Relaxed structures: Fm-3m SrF2(111) on F-43m CdS(111)B

4 cells of SrF2(111) on 4 of CdS(111)B, with [1-10] along [10-1]; the film is strained by +1.5% and +1.5% in the plane and −1.3% along its normal. The learned potential PET-MAD placed the film on the substrate, for up to three pairs of terminations. DFT then relaxed up to 6 Å on each side of the interface, with the rest of the substrate held and the rest of the film rigid, and the same atoms of each slab alone.

The interface (28 Cd, 48 F, 28 S and 24 Sr atoms), relaxed in r2SCAN+rVV10:
128
Lattice="8.2902 0 0 4.1451 7.1795 0 0 0 56" pbc="T T F"
Cd 8.303 2.574 7.565
Cd 6.391 5.914 7.564
Cd 10.241 5.922 7.567
S 0.025 0.014 7.695
S 4.167 0.237 7.662
S 2.272 3.5 7.655
S 6.047 3.499 7.651
Cd 4.156 0.038 10.191
Cd 2.108 3.583 10.184
Cd 6.196 3.582 10.181
Cd 0.013 0.009 10.266
S 8.297 4.792 11.039
S 2.083 1.206 11.081
S 6.23 1.205 11.08
S 4.154 4.795 11.08
Cd 2.072 1.197 13.599
Cd 6.218 1.197 13.599
Cd 4.145 4.786 13.599
Cd 8.29 4.786 13.599
S 4.145 2.393 14.445
S 8.29 2.393 14.445
S 6.218 5.983 14.445
S 10.363 5.983 14.445
Cd 4.145 2.393 16.984
Cd 8.29 2.393 16.984
Cd 6.218 5.983 16.984
Cd 10.363 5.983 16.984
S 0 0 17.83
S 4.145 0 17.83
S 2.073 3.59 17.83
S 6.218 3.59 17.83
Cd 0 0 20.368
Cd 4.145 0 20.368
Cd 2.073 3.59 20.368
Cd 6.218 3.59 20.368
S 2.072 1.197 21.214
S 6.218 1.197 21.214
S 4.145 4.786 21.214
S 8.29 4.786 21.214
Cd 2.072 1.197 23.752
Cd 6.218 1.197 23.752
Cd 4.145 4.786 23.752
Cd 8.29 4.786 23.752
S 8.289 2.39 24.55
S 10.364 5.983 24.549
S 6.214 5.983 24.55
S 4.144 2.392 24.691
Cd 8.297 2.267 27.06
Cd 6.117 6.043 27.061
Cd 10.47 6.039 27.059
Cd 4.153 2.389 27.268
S 6.284 3.622 27.991
S 10.305 3.62 27.989
S 8.293 7.103 27.991
S 4.146 7.174 28.074
Cd 8.294 4.779 29.153
F 8.29 2.644 30.463
F 6.441 5.843 30.466
F 10.13 5.838 30.46
F 4.144 2.382 30.664
Sr 4.145 7.167 31.117
Sr 4.143 0.073 31.299
Sr 2.144 3.535 31.299
Sr 6.146 3.537 31.297
F 1.995 1.141 32.037
F 6.293 1.14 32.035
F 4.143 4.863 32.036
F 8.289 4.775 32.099
F 4.144 0.017 33.743
F 2.096 3.563 33.743
F 6.192 3.563 33.742
F 4.144 7.167 33.7
Sr 2.055 1.175 34.529
Sr 6.232 1.175 34.528
Sr 4.144 4.792 34.528
Sr 8.289 4.774 34.523
F 4.144 2.381 35.331
F 8.289 2.381 35.331
F 6.216 5.97 35.331
F 10.361 5.97 35.331
F 2.071 1.184 37.009
F 6.216 1.184 37.009
F 4.144 4.774 37.009
F 8.289 4.774 37.009
Sr 4.144 2.381 37.815
Sr 8.289 2.381 37.815
Sr 6.216 5.97 37.815
Sr 10.361 5.97 37.815
F 2.071 3.577 38.622
F 6.216 3.577 38.622
F 4.144 7.167 38.622
F 8.289 7.167 38.622
F 4.144 2.381 40.299
F 8.289 2.381 40.299
F 6.216 5.97 40.299
F 10.361 5.97 40.299
Sr 2.071 3.577 41.106
Sr 6.216 3.577 41.106
Sr 4.144 7.167 41.106
Sr 8.289 7.167 41.106
F 2.071 1.184 41.912
F 6.216 1.184 41.912
F 4.144 4.774 41.912
F 8.289 4.774 41.912
F 2.071 3.577 43.59
F 6.216 3.577 43.59
F 4.144 7.167 43.59
F 8.289 7.167 43.59
Sr 2.067 1.184 44.399
Sr 6.212 1.184 44.399
Sr 4.14 4.774 44.399
Sr 8.285 4.774 44.399
F 4.144 2.379 45.212
F 8.29 2.379 45.212
F 6.217 5.969 45.212
F 10.362 5.969 45.212
F 2.074 1.185 46.862
F 6.219 1.185 46.862
F 4.146 4.774 46.862
F 8.291 4.774 46.862
Sr 4.144 2.382 47.671
Sr 8.289 2.382 47.671
Sr 6.216 5.972 47.671
Sr 10.361 5.972 47.671
F 2.074 3.575 48.452
F 6.219 3.575 48.452
F 4.147 7.165 48.452
F 8.292 7.165 48.452

The strained slab of Fm-3m SrF2(111) alone (48 F and 24 Sr atoms), relaxed in r2SCAN+rVV10:
72
Lattice="8.2902 0 0 4.1451 7.1795 0 0 0 32" pbc="T T F"
F 4.144 2.38 7.011
F 8.29 2.379 7.009
F 6.22 5.967 7.009
F 10.365 5.968 7.008
Sr 2.074 3.573 7.79
Sr 6.215 3.572 7.789
Sr 4.145 7.163 7.789
Sr 8.289 7.16 7.789
F 2.074 1.177 8.6
F 6.217 1.178 8.599
F 4.147 4.769 8.6
F 8.291 4.768 8.6
F 2.075 3.574 10.247
F 6.218 3.574 10.248
F 4.145 7.164 10.248
F 8.292 7.163 10.247
Sr 2.073 1.178 11.063
Sr 6.217 1.179 11.062
Sr 4.144 4.77 11.063
Sr 8.289 4.768 11.062
F 4.145 2.376 11.872
F 8.29 2.376 11.872
F 6.217 5.965 11.872
F 10.362 5.965 11.872
F 2.072 1.179 13.55
F 6.217 1.179 13.55
F 4.144 4.769 13.55
F 8.29 4.769 13.55
Sr 4.145 2.376 14.356
Sr 8.29 2.376 14.356
Sr 6.217 5.965 14.356
Sr 10.362 5.965 14.356
F 2.072 3.572 15.162
F 6.217 3.572 15.162
F 4.145 7.162 15.162
F 8.29 7.162 15.162
F 4.144 2.376 16.84
F 8.29 2.376 16.84
F 6.217 5.965 16.84
F 10.362 5.965 16.84
Sr 2.072 3.572 17.646
Sr 6.217 3.572 17.646
Sr 4.145 7.162 17.646
Sr 8.29 7.162 17.646
F 2.072 1.179 18.453
F 6.217 1.179 18.453
F 4.145 4.769 18.453
F 8.29 4.769 18.453
F 2.072 3.572 20.13
F 6.217 3.572 20.13
F 4.144 7.162 20.13
F 8.29 7.162 20.13
Sr 2.068 1.179 20.94
Sr 6.213 1.179 20.94
Sr 4.141 4.769 20.94
Sr 8.286 4.769 20.94
F 4.146 2.374 21.753
F 8.291 2.374 21.753
F 6.218 5.964 21.753
F 10.363 5.964 21.753
F 2.075 1.18 23.403
F 6.22 1.18 23.403
F 4.147 4.769 23.403
F 8.292 4.769 23.403
Sr 4.145 2.377 24.212
Sr 8.29 2.377 24.212
Sr 6.217 5.967 24.212
Sr 10.362 5.967 24.212
F 2.075 3.57 24.992
F 6.22 3.57 24.992
F 4.148 7.16 24.992
F 8.293 7.16 24.992

The interface (28 Cd, 48 F, 28 S and 24 Sr atoms), relaxed in r2SCAN+rVV10:
128
Lattice="8.2902 0 0 4.1451 7.1795 0 0 0 57.6" pbc="T T F"
S 10.378 5.998 7.234
Cd 10.381 3.837 8.729
Cd 8.52 7.063 8.711
Cd 12.243 7.073 8.695
S 2.08 1.205 9.319
Cd 6.222 3.586 9.717
S 6.234 1.19 9.891
S 4.164 4.809 9.915
S 8.297 4.798 9.89
Cd 2.069 1.193 12.005
Cd 6.217 1.194 12.403
Cd 4.143 4.784 12.422
Cd 8.292 4.792 12.405
S 4.145 2.393 13.152
S 8.29 2.393 13.152
S 6.218 5.983 13.152
S 10.363 5.983 13.152
Cd 4.145 2.393 15.69
Cd 8.29 2.393 15.69
Cd 6.218 5.983 15.69
Cd 10.363 5.983 15.69
S 0 0 16.536
S 4.145 0 16.536
S 2.073 3.59 16.536
S 6.218 3.59 16.536
Cd 0 0 19.075
Cd 4.145 0 19.075
Cd 2.073 3.59 19.075
Cd 6.218 3.59 19.075
S 2.072 1.197 19.921
S 6.218 1.197 19.921
S 4.145 4.786 19.921
S 8.29 4.786 19.921
Cd 2.072 1.197 22.459
Cd 6.218 1.197 22.459
Cd 4.145 4.786 22.459
Cd 8.29 4.786 22.459
S 4.145 2.393 23.305
S 8.29 2.393 23.305
S 6.218 5.983 23.305
S 10.363 5.983 23.305
Cd 8.28 2.279 25.843
Cd 4.151 2.397 25.833
Cd 6.131 6.026 25.843
Cd 10.435 6.024 25.841
S 6.235 3.596 26.521
S 10.338 3.568 26.612
S 8.267 7.175 26.624
S 4.155 7.174 26.945
Cd 6.254 3.615 29.021
Cd 10.338 4.011 29.069
Cd 8.663 6.979 29.086
Cd 12.125 6.973 29.692
S 8.223 4.768 30.033
S 6.116 1.338 30.056
S 4.187 4.578 30.056
F 0.3 0.142 31.896
F 4.159 0.056 32.426
F 2.112 3.6 32.445
F 6.305 3.656 32.535
Sr 6.238 1.29 33.135
Sr 4.226 4.791 33.132
Sr 8.357 4.841 33.13
Sr 2.16 1.261 33.194
F 10.528 6.098 33.894
F 8.349 2.342 33.963
F 4.207 2.444 33.979
F 6.205 6.079 33.971
F 6.269 1.248 35.623
F 2.145 1.254 35.642
F 4.203 4.83 35.621
F 8.368 4.844 35.587
Sr 4.211 2.448 36.437
Sr 8.35 2.442 36.419
Sr 6.279 6.033 36.422
Sr 10.435 6.04 36.406
F 0.065 0.053 37.224
F 4.21 0.053 37.224
F 2.137 3.642 37.224
F 6.282 3.642 37.224
F 4.21 2.446 38.902
F 8.355 2.446 38.902
F 6.282 6.035 38.902
F 10.427 6.035 38.902
Sr 0.065 0.052 39.708
Sr 4.21 0.052 39.708
Sr 2.137 3.642 39.708
Sr 6.282 3.642 39.708
F 2.137 1.249 40.515
F 6.282 1.249 40.515
F 4.21 4.839 40.515
F 8.355 4.839 40.515
F 0.065 0.052 42.193
F 4.21 0.052 42.193
F 2.137 3.642 42.193
F 6.282 3.642 42.193
Sr 2.137 1.249 42.999
Sr 6.282 1.249 42.999
Sr 4.21 4.839 42.999
Sr 8.355 4.839 42.999
F 4.21 2.446 43.805
F 8.355 2.446 43.805
F 6.282 6.035 43.805
F 10.428 6.035 43.805
F 2.137 1.249 45.483
F 6.282 1.249 45.483
F 4.21 4.839 45.483
F 8.355 4.839 45.483
Sr 4.206 2.446 46.292
Sr 8.351 2.446 46.292
Sr 6.279 6.035 46.292
Sr 10.424 6.035 46.292
F 0.066 0.051 47.105
F 4.211 0.051 47.105
F 2.138 3.641 47.105
F 6.283 3.641 47.105
F 4.212 2.446 48.755
F 8.357 2.446 48.755
F 6.285 6.036 48.755
F 10.43 6.036 48.755
Sr 0.065 0.054 49.564
Sr 4.21 0.054 49.564
Sr 2.138 3.644 49.564
Sr 6.283 3.644 49.564
F 2.14 1.247 50.345
F 6.285 1.247 50.345
F 4.213 4.837 50.345
F 8.358 4.837 50.345
